Relaxed surfaces of Rh2Ge (Fm-3m)

Miller indices refer to the conventional cell with roughly a = 5.7 Å. A slab's termination, or an adsorbate's site, needn't be the most stable one. Unless it was free, the lattice is the bulk crystal's, which may come from another functional.

A (111) slab (3 Ge and 6 Rh atoms), relaxed in RPBE:
9
Lattice="4.0948 0 0 -2.0474 3.5462 0 0 0 22.6985" pbc="T T F"
Rh 2.047 1.182 7.247
Ge 0 0 8
Rh 0 2.364 8.87
Rh 0 0 10.53
Ge 0 2.364 11.349
Rh 2.047 1.182 12.169
Rh 0 2.364 13.829
Ge 2.047 1.182 14.698
Rh 0 0 15.452

A (111) slab with CO added as an adsorbate (1 C, 9 Ge, 1 O and 18 Rh atoms), relaxed in RPBE with the first 15 atoms held:
29
Lattice="0 7.0924 0 -6.1422 3.5462 0 0 0 22.6985" pbc="T T F"
Rh -2.047 1.182 5.997
Rh -4.095 4.728 5.997
Rh 0 4.728 5.997
Ge 0 0 6.75
Ge -2.047 3.546 6.75
Ge -4.095 7.092 6.75
Rh -4.095 2.364 7.62
Rh 0 2.364 7.62
Rh -2.047 5.91 7.62
Rh 0 0 9.28
Rh -2.047 3.546 9.28
Rh -4.095 7.092 9.28
Ge -4.095 2.364 10.099
Ge 0 2.364 10.099
Ge -2.047 5.91 10.099
Rh -2.047 1.182 10.925
Rh -4.094 4.728 10.925
Rh 0 4.728 10.925
Rh -4.072 2.377 12.586
Rh -0.027 2.381 12.588
Rh -2.046 5.881 12.588
Ge -4.131 4.749 13.447
Ge -2.047 8.233 13.449
Ge -6.104 8.296 13.45
Rh -6.142 3.547 14.219
Rh -2.05 3.547 14.232
Rh -4.093 7.092 14.219
C -2.101 3.553 16.083
O -2.126 3.556 17.245

A (111) slab with CO added as an adsorbate (1 C, 9 Ge, 1 O and 18 Rh atoms), relaxed in RPBE with the first 15 atoms held:
29
Lattice="0 7.0924 0 -6.1422 3.5462 0 0 0 22.6985" pbc="T T F"
Rh -2.047 1.182 5.997
Rh -4.095 4.728 5.997
Rh 0 4.728 5.997
Ge 0 0 6.75
Ge -2.047 3.546 6.75
Ge -4.095 7.092 6.75
Rh -4.095 2.364 7.62
Rh 0 2.364 7.62
Rh -2.047 5.91 7.62
Rh 0 0 9.28
Rh -2.047 3.546 9.28
Rh -4.095 7.092 9.28
Ge -4.095 2.364 10.099
Ge 0 2.364 10.099
Ge -2.047 5.91 10.099
Rh -2.045 1.205 10.939
Rh -4.114 4.715 10.939
Rh -6.118 8.26 10.93
Rh -2.069 5.923 12.487
Rh -0.016 2.263 12.689
Rh -4.016 2.429 12.689
Ge -5.894 8.131 13.363
Ge -2.044 1.231 13.485
Ge -4.135 4.701 13.485
Rh -3.905 6.983 14.288
Rh -1.887 4.132 14.475
Rh -0.427 6.661 14.475
C -1.434 5.556 15.836
O -1.567 5.633 17.011
